Relaxed structures from a DFT study of these cases:
- a Ga vacancy with added 3 H near the interface of amorphous Al2O3 on amorphous InGaZnO4
- a Ga vacancy near the interface of amorphous Al2O3 on amorphous InGaZnO4

They can include metastable forms and reference structures, such as a clean host or a free molecule. Learned potentials proposed many of the starting structures, and made any amorphous part.

A periodic cell (Al52Ga19In20O158Zn20, charge +3), relaxed in r2SCAN:
269
Lattice="11 0 0 0 11 0 0 0 25.6374" pbc="T T T"
O 7.553 9.473 0.22
O 0.261 9.91 0.238
Ga 8.291 3.723 0.295
In 2.567 3.92 0.516
O 5.682 7.174 0.646
Zn 6.953 0.249 0.683
Zn 3.551 0.518 0.674
Ga 5.687 5.287 1.049
In 9.395 9.078 1.015
O 8.979 5.291 1.068
In 10.948 6.124 1.143
In 3.565 7.483 1.076
O 1.387 7.71 1.145
O 5.848 3.218 1.169
O 3.837 5.356 1.35
O 9.078 2.619 1.586
Zn 10.972 2.884 1.628
O 0.427 0.963 1.747
O 3.117 2.157 1.689
O 3.304 9.867 1.692
Zn 1.437 9.632 1.822
O 0.935 4.443 2.175
O 5.815 0.264 2.381
O 8.764 10.607 2.421
Ga 5.748 2.1 2.549
O 9.626 7.527 2.49
O 6.395 5.55 2.835
Zn 8.444 5.796 2.897
Ga 10.337 0.301 3.047
O 4.296 7.702 3.074
Ga 2.849 1.979 3.469
Zn 8.842 2.864 3.469
O 0.356 9.716 3.466
In 4.233 9.873 3.552
O 1.019 6.679 3.717
O 7.132 2.11 3.803
O 4.594 2.67 3.915
Zn 4.964 4.692 3.901
Ga 10.702 7.954 3.921
Ga 1.292 4.841 3.967
In 7.352 10.896 4.074
O 9.428 4.528 4.185
Zn 2.856 7.081 4.194
In 6.053 7.319 4.223
O 1.646 2.984 4.372
O 2.915 0.414 4.465
O 10.09 1.451 4.47
O 3.193 5.167 4.545
O 5.988 9.387 4.524
O 7.965 6.874 4.902
Zn 1.47 10.055 5.039
O 2.909 8.796 5.086
Ga 5.861 2.445 5.426
O 8.751 10.007 5.393
O 6.224 4.271 5.464
Zn 0.166 2.863 5.645
O 10.695 8.136 5.731
O 6.732 0.928 5.947
O 0.852 4.847 5.925
In 8.361 4.981 5.871
O 5.101 6.808 6.064
In 2.812 3.999 6.314
In 9.754 0.474 6.41
In 8.684 8.188 6.479
Zn 2.939 0.871 6.569
O 4.295 2.368 6.591
Zn 0.342 6.533 6.67
O 0.768 10.696 6.726
In 3.88 8.251 6.842
O 9.851 2.536 7.069
O 1.654 2.402 7.152
Zn 5.774 5.329 7.192
O 4.198 10.389 7.212
O 9.447 6.29 7.285
O 1.756 7.658 7.6
In 6.439 10.769 7.599
O 7.551 4.355 7.7
O 7.078 8.757 7.687
Ga 0.838 9.274 7.902
O 4.013 4.553 7.956
O 8.512 0.352 8.13
In 8.142 2.495 8.471
Ga 4.494 2.578 8.502
O 6.16 1.782 8.655
In 0.31 2.963 8.714
O 10.203 9.028 8.74
Zn 8.682 5.483 8.91
O 4.196 8.252 8.939
Ga 3.938 10.183 9.087
O 6.013 5.969 9.167
O 3.507 1.105 9.274
O 2.03 9.754 9.326
In 6.327 8.036 9.475
O 9.502 3.777 9.629
Zn 2.276 7.6 9.565
Ga 4.407 5.267 9.671
O 5.753 10.254 9.74
O 10.992 1.182 9.763
Zn 1.735 0.574 9.944
In 9.451 10.838 9.947
O 1.74 3.81 10
O 8.476 7.011 10.149
O 4.583 3.491 10.228
Ga 10.105 7.893 10.274
O 0.601 6.865 10.412
Zn 6.216 1.036 10.533
O 8.127 1.416 10.58
O 3.335 6.354 10.73
Ga 3.057 2.972 11.117
O 9.884 9.386 11.4
In 1.179 5.18 11.546
O 6.035 7.469 11.523
In 9.124 2.872 11.633
Zn 7.384 6.127 11.562
O 2.353 1.33 11.727
O 3.447 9.336 11.821
Ga 4.267 7.551 11.88
O 5.179 1.473 12.117
Zn 3.94 0.102 12.167
O 10.981 3.361 12.305
O 8.123 4.627 12.338
O 2.829 4.154 12.495
O 10.192 0.801 12.789
Ga 0.912 1.495 12.895
Ga 10.578 9.898 13.085
O 0.654 8.299 13.342
Ga 2.386 8.986 13.344
O 0.431 5.56 13.478
O 3.453 7.314 13.472
O 6.033 9.209 13.528
O 7.806 2.228 13.642
Ga 5.954 2.076 13.65
O 1.405 10.701 13.765
O 5.846 3.912 13.88
Zn 3.997 4.509 13.873
Al 7.722 4.164 14.011
Al 0.025 3.966 14.11
O 5.775 10.526 14.085
O 1.027 2.515 14.348
O 6.671 8.445 14.288
Al 0.543 6.949 14.488
O 9.444 9.96 14.531
In 9.225 1.097 14.828
O 9.375 3.812 14.82
O 7.422 5.665 15.009
O 3.067 9.226 15.082
O 5.315 1.577 15.367
O 4.112 5.712 15.44
O 10.105 7.208 15.432
Al 3.604 7.497 15.358
O 5.62 7.642 15.47
O 1.905 6.739 15.556
Al 1.884 10.419 15.641
Al 6.061 0.034 15.832
O 3.078 3.463 15.751
Al 5.829 5.741 15.897
Al 9.794 8.941 15.92
O 0.627 4.276 16.004
Al 1.363 2.504 16.093
Al 2.344 5.083 16.117
Al 8.597 6.504 16.098
O 7.748 0.333 16.218
O 2.236 0.995 16.25
O 0.405 9.639 16.346
O 10.493 1.889 16.411
Al 4.571 2.818 16.462
O 8.23 8.26 16.462
Al 9.766 3.572 16.678
O 5.754 4.126 16.776
O 5.477 9.768 16.864
Al 6.56 8.286 17.025
O 8.055 2.8 17.236
O 8.91 5.135 17.186
O 3.842 7.655 17.299
O 6.69 6.406 17.406
O 2.668 10.151 17.648
Al 7.278 4.316 17.664
Al 7.878 1.153 17.809
O 4.252 1.941 17.923
O 2.449 5.22 17.859
Al 4.116 9.287 17.888
O 1.514 2.59 18.017
Al 2.591 1.027 18.143
Al 0.913 9.573 18.091
Al 2.689 6.862 18.411
O 10.301 3.506 18.494
O 6.443 0.545 18.632
O 1.338 7.939 18.561
Al 10.865 1.792 18.697
Al 1.126 4.297 18.707
O 10.189 9.102 18.654
O 0.86 0.224 18.814
O 9.311 0.812 18.759
O 6.746 8.511 18.776
O 0.097 5.741 18.923
Al 7.203 6.79 19.204
Al 9.443 5.041 19.269
Al 10.674 7.441 19.326
O 7.474 4.724 19.363
O 8.933 6.823 19.372
Al 5.077 1.511 19.489
O 4.516 9.323 19.647
Al 9.446 10.309 19.7
Al 6.346 9.97 19.842
O 3.313 0.862 19.871
O 3.445 6.718 19.985
O 0.453 1.928 20.449
O 1.887 4.229 20.367
O 5.931 6.375 20.366
O 5.964 2.794 20.454
O 7.956 10.219 20.544
Al 0.96 0.2 20.735
Al 6.133 4.609 20.817
Al 4.832 7.75 20.78
O 2.033 9.75 20.846
O 5.534 0.347 20.882
O 9.781 4.678 20.974
O 0.099 7.461 21.044
Al 3.726 10.451 20.97
Al 2.945 5.462 21.113
O 10.419 10.407 21.114
Al 1.303 2.986 21.511
O 6.189 8.778 21.469
O 4.376 4.561 21.663
Al 6.586 1.648 21.827
Al 1.648 8.172 21.799
Al 0.059 5.766 21.859
O 3.596 8.266 22.02
O 1.827 6.281 22.197
Al 7.58 9.614 22.166
O 8.25 2.332 22.251
O 7.178 4.848 22.31
Al 8.856 4.18 22.411
O 0.997 0.489 22.542
O 2.701 2.443 22.51
O 0.464 3.983 22.66
O 3.857 10.924 22.771
Al 4.138 3.36 22.942
Al 10.599 10.25 22.894
O 6.972 0.102 23.021
O 9.055 9.072 23.003
O 5.601 2.385 23.138
O 9.771 5.917 23.114
Al 2.468 0.849 23.325
O 0.768 8.875 23.288
O 5.014 6.445 23.589
Al 4.133 7.916 23.646
Al 6.566 5.759 23.709
Al 9.268 7.45 23.766
Al 5.338 10.828 23.758
Al 8.695 1.706 23.868
O 9.995 0.528 24.201
O 9.319 3.517 24.205
O 7.568 7.161 24.198
Al 0.102 3.932 24.345
O 5.349 9.123 24.257
O 4.051 3.46 24.709
O 2.827 8.062 24.789
O 2.146 0.516 24.983
Al 5.71 2.633 25.024
Al 1.038 8.393 25.015
O 6.683 4.598 25.09
O 7.496 1.945 25.179
O 1.008 5.145 25.22
O 10.271 7.652 25.223
Al 6.542 8.215 25.201
O 5.197 0.801 25.253
O 0.606 2.574 25.354
Al 0.441 0.742 25.507

A periodic cell (Al52Ga19In20O158Zn20, charge +2, net moment 1 μB), relaxed in r2SCAN:
269
Lattice="11 0 0 0 11 0 0 0 25.6374" pbc="T T T"
O 7.565 9.474 0.23
Ga 8.29 3.731 0.297
O 0.269 9.916 0.263
In 2.578 3.934 0.496
Zn 6.936 0.244 0.657
Zn 3.546 0.515 0.664
O 5.704 7.183 0.658
In 9.403 9.078 1.041
Ga 5.698 5.296 1.054
O 8.986 5.3 1.075
In 10.953 6.135 1.146
In 3.58 7.499 1.067
O 1.392 7.711 1.143
O 5.862 3.221 1.166
O 3.846 5.369 1.337
O 3.115 2.177 1.643
O 9.075 2.629 1.59
Zn 10.972 2.893 1.624
O 3.339 9.816 1.622
O 0.433 0.978 1.755
Zn 1.466 9.627 1.839
O 0.932 4.455 2.174
O 5.835 0.261 2.361
Ga 5.775 2.095 2.543
O 9.635 7.531 2.527
O 8.802 10.588 2.468
O 6.411 5.547 2.849
Zn 8.461 5.794 2.911
Ga 10.376 0.298 3.07
O 4.315 7.693 3.077
Ga 2.849 1.981 3.426
Zn 8.841 2.853 3.476
O 0.395 9.719 3.493
In 4.282 9.87 3.497
O 1.034 6.699 3.72
O 7.14 2.091 3.811
O 4.596 2.674 3.883
Zn 4.981 4.685 3.912
Ga 1.316 4.856 3.953
Ga 10.721 7.973 3.96
In 7.386 10.893 4.101
O 9.401 4.518 4.207
Zn 2.867 7.101 4.202
In 6.065 7.31 4.248
O 2.935 0.359 4.255
O 1.665 2.987 4.364
O 10.104 1.443 4.49
O 3.208 5.179 4.541
O 6.027 9.374 4.493
O 7.963 6.88 4.974
Zn 1.583 10.137 5.019
O 2.949 8.798 5.107
Ga 5.795 2.405 5.427
O 6.197 4.227 5.495
O 8.756 10.018 5.479
Zn 0.127 2.905 5.624
O 10.695 8.137 5.772
O 6.673 0.895 5.934
O 0.845 4.858 5.883
In 8.346 4.974 5.901
O 5.121 6.793 6.095
In 2.796 3.962 6.269
In 9.797 0.481 6.463
O 4.208 2.304 6.554
In 8.694 8.195 6.567
Zn 0.34 6.516 6.679
O 0.863 10.703 6.745
In 3.884 8.227 6.868
Zn 2.777 0.855 6.976
O 1.556 2.465 7.141
O 9.801 2.548 7.052
Zn 5.758 5.302 7.218
O 9.455 6.274 7.321
O 4.227 10.332 7.273
O 1.765 7.627 7.606
In 6.403 10.764 7.607
O 7.538 4.367 7.733
O 7.065 8.772 7.793
Ga 0.83 9.234 7.89
O 3.993 4.485 7.957
O 8.468 0.347 8.14
In 8.137 2.497 8.469
Ga 4.433 2.564 8.463
O 6.116 1.779 8.609
O 10.169 8.999 8.685
In 0.295 2.974 8.751
O 3.335 1.086 9.043
Zn 8.695 5.473 8.951
O 4.19 8.213 8.973
O 5.957 5.912 9.195
Ga 3.895 10.14 9.15
O 2 9.695 9.355
In 6.284 7.967 9.527
O 10.973 1.095 9.584
O 9.499 3.771 9.643
Zn 2.264 7.562 9.583
Ga 4.365 5.176 9.692
O 5.619 10.302 9.948
O 1.74 3.842 9.992
In 9.4 10.849 9.97
Zn 1.68 0.478 10.06
O 4.551 3.383 10.24
O 8.45 7.013 10.178
Ga 10.092 7.897 10.259
O 0.571 6.848 10.395
Zn 6.159 1.281 10.513
O 8.102 1.471 10.555
O 3.292 6.272 10.729
Ga 2.991 2.934 11.14
O 9.956 9.406 11.371
In 1.163 5.185 11.57
Zn 7.393 6.119 11.632
O 5.989 7.391 11.57
O 2.273 1.338 11.664
In 9.139 2.854 11.676
O 3.562 9.232 11.811
Ga 4.214 7.401 11.936
Zn 5.024 10.412 12.052
O 5.193 1.314 12.158
O 10.963 3.449 12.307
O 8.118 4.602 12.356
O 7.056 9.699 12.354
O 2.821 4.134 12.501
O 10.225 0.832 12.736
Ga 0.986 1.441 12.945
Ga 10.633 9.915 13.082
O 0.711 8.33 13.327
Ga 2.463 9.044 13.338
O 0.477 5.59 13.522
O 3.382 7.271 13.51
Ga 5.92 2.044 13.649
O 7.789 2.198 13.644
O 7.11 9.692 13.633
O 5.822 3.875 13.835
O 1.409 10.706 13.79
Zn 3.967 4.468 13.9
Al 7.696 4.13 14.025
Al 0.022 3.993 14.112
O 5.949 10.377 14.129
O 0.972 2.507 14.362
Al 0.595 7 14.51
O 9.537 10.035 14.549
In 9.264 1.153 14.838
O 9.373 3.77 14.816
O 7.416 5.625 15.005
O 3.116 9.251 15.083
O 5.278 1.56 15.369
O 4.051 5.656 15.438
O 10.102 7.237 15.399
Al 3.696 7.505 15.389
O 5.571 7.574 15.505
O 1.91 6.79 15.628
Al 1.907 10.404 15.667
O 3.041 3.443 15.773
Al 6.072 0.059 15.865
Al 5.787 5.809 15.877
Al 9.792 8.956 15.913
O 0.615 4.286 16.009
Al 1.364 2.519 16.104
Al 2.345 5.109 16.124
Al 8.577 6.526 16.062
O 7.762 0.377 16.214
O 2.21 0.994 16.264
O 8.19 8.295 16.376
O 0.421 9.618 16.356
O 10.499 1.904 16.467
Al 4.561 2.834 16.462
Al 9.779 3.606 16.685
O 5.735 4.147 16.753
Al 6.489 8.268 16.9
O 5.438 9.8 16.857
O 8.054 2.856 17.225
O 8.959 5.177 17.169
O 6.762 6.357 17.404
O 3.802 7.659 17.359
Al 7.274 4.401 17.62
O 2.658 10.157 17.661
Al 7.879 1.21 17.799
O 4.244 1.953 17.925
O 2.426 5.221 17.875
Al 4.105 9.284 17.891
O 1.514 2.597 18.033
Al 2.585 1.036 18.142
Al 0.903 9.576 18.097
Al 2.649 6.868 18.426
O 10.306 3.531 18.507
O 6.444 0.573 18.611
O 1.312 7.957 18.616
O 10.165 9.116 18.646
Al 10.86 1.807 18.672
Al 1.114 4.304 18.723
O 6.701 8.517 18.694
O 0.841 0.226 18.82
O 9.295 0.847 18.768
O 0.096 5.757 18.977
Al 7.195 6.829 19.163
Al 9.428 5.054 19.272
O 7.489 4.712 19.353
O 8.919 6.843 19.39
Al 10.653 7.46 19.35
Al 5.076 1.523 19.479
O 4.507 9.335 19.652
Al 9.44 10.335 19.684
Al 6.34 9.969 19.79
O 3.308 0.873 19.873
O 3.426 6.722 19.996
O 5.928 6.381 20.33
O 0.443 1.937 20.445
O 1.888 4.226 20.379
O 5.96 2.801 20.456
O 7.945 10.201 20.51
Al 0.947 0.212 20.729
Al 6.153 4.621 20.785
Al 4.821 7.751 20.759
O 5.54 0.35 20.865
O 2.026 9.765 20.861
O 9.768 4.69 20.983
Al 3.723 10.461 20.96
Al 2.94 5.463 21.119
O 0.073 7.486 21.074
O 10.401 10.425 21.112
Al 1.298 2.984 21.512
O 6.189 8.764 21.451
O 4.382 4.575 21.662
Al 6.585 1.649 21.813
Al 1.642 8.18 21.802
Al 0.048 5.775 21.855
O 3.595 8.265 22.019
Al 7.574 9.607 22.136
O 1.813 6.286 22.196
O 8.249 2.333 22.251
O 7.175 4.855 22.304
Al 8.85 4.181 22.411
O 0.984 0.505 22.539
O 2.702 2.448 22.512
O 0.456 3.979 22.66
O 3.856 10.929 22.764
Al 4.147 3.362 22.927
Al 10.591 10.257 22.888
O 6.973 0.096 23.003
O 9.047 9.076 22.993
O 5.604 2.378 23.133
O 9.777 5.918 23.132
Al 2.462 0.851 23.316
O 0.764 8.892 23.297
O 5.016 6.452 23.61
Al 4.136 7.922 23.641
Al 6.569 5.765 23.705
Al 5.34 10.832 23.741
Al 9.272 7.46 23.764
Al 8.695 1.708 23.867
O 9.991 0.525 24.207
O 9.311 3.519 24.208
O 7.573 7.166 24.195
Al 0.094 3.938 24.343
O 5.353 9.129 24.256
O 4.064 3.474 24.695
O 2.824 8.06 24.779
O 2.138 0.518 24.974
Al 5.711 2.636 25.017
Al 1.041 8.406 25.021
O 6.693 4.607 25.09
O 5.193 0.804 25.239
O 7.494 1.942 25.176
O 1.007 5.146 25.221
O 10.268 7.666 25.231
Al 6.551 8.221 25.198
O 0.592 2.577 25.352
Al 0.439 0.745 25.511

A periodic cell (Al52Ga19In20O158Zn20, charge +2, net moment 1 μB), relaxed in r2SCAN:
269
Lattice="11 0 0 0 11 0 0 0 25.6374" pbc="T T T"
O 7.559 9.476 0.228
Ga 8.284 3.735 0.3
O 0.263 9.917 0.257
In 2.57 3.934 0.499
Zn 6.931 0.248 0.653
Zn 3.539 0.52 0.662
O 5.697 7.184 0.656
In 9.398 9.079 1.037
Ga 5.69 5.297 1.056
O 8.98 5.301 1.084
In 3.573 7.5 1.062
O 1.386 7.713 1.141
O 5.855 3.22 1.169
In 10.95 6.134 1.15
O 3.838 5.371 1.332
O 3.112 2.178 1.648
O 9.07 2.628 1.588
Zn 10.967 2.892 1.624
O 3.338 9.817 1.615
O 0.429 0.976 1.752
Zn 1.464 9.633 1.832
O 0.934 4.449 2.177
O 5.836 0.262 2.36
Ga 5.778 2.096 2.549
O 9.643 7.534 2.522
O 8.803 10.589 2.463
O 6.405 5.541 2.847
Zn 8.462 5.798 2.924
Ga 10.377 0.294 3.072
O 4.312 7.692 3.071
Ga 2.853 1.979 3.432
Zn 8.846 2.848 3.476
O 0.405 9.721 3.494
In 4.28 9.867 3.491
O 1.038 6.688 3.716
O 7.144 2.087 3.817
O 4.601 2.667 3.895
Zn 4.986 4.678 3.922
Ga 10.735 7.974 3.949
Ga 1.321 4.846 3.959
In 7.383 10.889 4.095
O 9.415 4.509 4.209
Zn 2.868 7.094 4.197
In 6.061 7.304 4.239
O 2.942 0.356 4.256
O 1.671 2.983 4.375
O 10.113 1.445 4.489
O 3.213 5.174 4.548
O 6.027 9.368 4.486
O 7.967 6.859 4.941
Zn 1.591 10.142 5.027
O 2.947 8.791 5.101
Ga 5.803 2.402 5.439
O 6.208 4.224 5.496
O 8.77 10.016 5.451
Zn 0.141 2.901 5.637
O 10.698 8.13 5.761
O 6.677 0.888 5.944
O 0.858 4.855 5.896
In 8.351 4.96 5.898
O 5.129 6.791 6.094
In 2.811 3.969 6.291
In 9.798 0.478 6.449
In 8.694 8.183 6.524
O 4.231 2.319 6.588
Zn 0.342 6.517 6.678
O 0.861 10.705 6.75
In 3.889 8.229 6.859
Zn 2.805 0.862 6.996
O 9.815 2.544 7.064
O 1.578 2.461 7.16
Zn 5.773 5.31 7.224
O 9.454 6.269 7.31
O 4.207 10.335 7.265
O 1.768 7.63 7.607
In 6.413 10.75 7.615
O 7.54 4.361 7.733
O 7.073 8.746 7.737
Ga 0.85 9.245 7.902
O 4.014 4.515 7.966
O 8.489 0.344 8.133
In 8.133 2.489 8.482
Ga 4.471 2.574 8.5
O 6.136 1.771 8.651
O 10.194 9.009 8.701
In 0.296 2.97 8.758
Zn 8.691 5.476 8.944
O 4.199 8.205 8.966
O 3.381 1.08 9.085
O 5.998 5.925 9.227
Ga 3.926 10.132 9.151
O 2.023 9.696 9.367
In 6.309 8.001 9.511
O 0.01 1.109 9.636
O 9.489 3.763 9.65
Zn 2.275 7.552 9.573
Ga 4.387 5.209 9.7
O 5.712 10.255 9.824
In 9.44 10.844 9.948
O 1.734 3.84 10.005
Zn 1.721 0.479 10.081
O 8.467 7.028 10.165
O 4.548 3.422 10.25
Ga 10.11 7.9 10.265
O 0.586 6.848 10.404
Zn 6.199 1.085 10.533
O 8.119 1.427 10.573
O 3.318 6.304 10.744
Ga 3.002 2.947 11.146
O 9.98 9.414 11.372
In 1.154 5.182 11.577
Zn 7.376 6.123 11.586
O 6.014 7.45 11.568
O 2.307 1.338 11.702
In 9.122 2.852 11.678
O 3.54 9.29 11.847
Ga 4.245 7.457 11.929
O 5.179 1.39 12.143
O 10.963 3.424 12.311
O 8.139 4.636 12.341
O 2.809 4.145 12.509
Zn 4.656 10.633 12.48
O 7.539 9.36 12.666
O 10.203 0.837 12.761
Ga 0.958 1.464 12.929
Ga 10.608 9.924 13.097
Ga 2.396 8.988 13.347
O 0.657 8.308 13.35
O 0.447 5.586 13.522
O 3.39 7.275 13.493
Ga 5.947 2.116 13.63
O 7.803 2.247 13.62
O 6.964 9.199 13.716
O 5.836 3.94 13.818
O 1.388 10.697 13.777
Zn 3.973 4.518 13.878
Al 7.718 4.182 14.012
O 5.948 10.463 14.02
Al 0.018 3.986 14.12
O 0.975 2.507 14.364
Al 0.556 6.979 14.535
O 9.498 10.029 14.557
In 9.24 1.154 14.837
O 9.369 3.788 14.823
O 7.423 5.658 15.005
O 3.102 9.255 15.066
O 5.269 1.587 15.321
O 4.05 5.667 15.439
O 10.089 7.236 15.449
Al 3.69 7.511 15.39
O 5.561 7.584 15.505
O 1.906 6.79 15.613
Al 1.895 10.412 15.655
Al 6.045 0.046 15.756
O 3.037 3.451 15.774
Al 5.789 5.816 15.869
Al 9.781 8.966 15.931
O 0.613 4.291 16.008
Al 1.363 2.524 16.103
Al 2.344 5.11 16.122
Al 8.555 6.538 16.106
O 7.719 0.39 16.186
O 2.212 0.999 16.253
O 0.415 9.629 16.349
Al 4.557 2.838 16.45
O 8.176 8.316 16.388
O 10.491 1.906 16.459
Al 9.767 3.603 16.687
O 5.734 4.152 16.741
O 5.43 9.823 16.821
Al 6.476 8.29 16.897
O 8.042 2.847 17.227
O 8.945 5.168 17.182
O 6.767 6.367 17.394
O 3.796 7.676 17.352
Al 7.264 4.389 17.625
O 2.653 10.164 17.652
Al 7.851 1.194 17.784
O 4.248 1.951 17.912
O 2.421 5.231 17.872
Al 4.11 9.304 17.88
O 1.509 2.599 18.027
Al 2.583 1.042 18.135
Al 0.9 9.582 18.09
Al 2.646 6.879 18.422
O 10.299 3.529 18.505
O 6.438 0.564 18.63
O 1.304 7.962 18.606
O 10.156 9.118 18.63
O 9.281 0.837 18.745
Al 10.848 1.804 18.664
Al 1.105 4.309 18.716
O 6.676 8.524 18.689
O 0.834 0.229 18.813
O 0.083 5.76 18.964
Al 7.181 6.836 19.159
Al 9.417 5.058 19.263
Al 10.645 7.463 19.339
O 7.473 4.717 19.352
O 8.907 6.851 19.377
Al 5.071 1.526 19.476
O 4.496 9.346 19.646
Al 9.43 10.334 19.675
Al 6.329 9.978 19.794
O 3.302 0.882 19.864
O 3.418 6.728 19.993
O 5.917 6.387 20.326
O 0.432 1.939 20.438
O 1.876 4.231 20.374
O 5.95 2.805 20.454
O 7.939 10.195 20.508
Al 0.937 0.215 20.724
Al 6.142 4.626 20.786
Al 4.811 7.759 20.755
O 5.527 0.356 20.872
O 2.019 9.771 20.856
O 9.757 4.698 20.975
Al 3.715 10.472 20.957
Al 2.93 5.467 21.114
O 0.067 7.489 21.062
O 10.393 10.424 21.103
O 6.177 8.77 21.448
Al 1.286 2.987 21.507
O 4.37 4.579 21.66
Al 6.575 1.655 21.814
Al 0.037 5.78 21.848
Al 1.634 8.185 21.797
O 3.584 8.267 22.016
Al 7.565 9.61 22.136
O 8.241 2.338 22.25
O 1.802 6.289 22.191
O 7.166 4.86 22.303
Al 8.842 4.188 22.408
O 0.974 0.509 22.534
O 2.691 2.453 22.508
O 0.441 3.981 22.656
O 3.844 10.932 22.763
Al 4.136 3.367 22.927
Al 10.581 10.26 22.883
O 6.964 0.099 23.001
O 9.039 9.079 22.99
O 5.595 2.385 23.132
O 9.766 5.923 23.124
Al 2.451 0.856 23.314
O 0.755 8.894 23.291
O 5.007 6.453 23.608
Al 4.128 7.923 23.637
Al 6.56 5.767 23.706
Al 5.33 10.835 23.739
Al 9.263 7.463 23.763
Al 8.688 1.714 23.866
O 9.982 0.528 24.203
O 9.303 3.526 24.208
O 7.564 7.169 24.193
Al 0.087 3.939 24.342
O 5.346 9.131 24.253
O 4.054 3.474 24.695
O 2.815 8.061 24.774
O 2.131 0.523 24.971
Al 5.703 2.638 25.018
Al 1.032 8.406 25.016
O 6.685 4.609 25.092
O 5.186 0.805 25.236
O 7.486 1.946 25.174
O 0.999 5.147 25.221
O 10.262 7.665 25.227
Al 6.543 8.224 25.197
O 0.584 2.578 25.35
Al 0.431 0.746 25.509
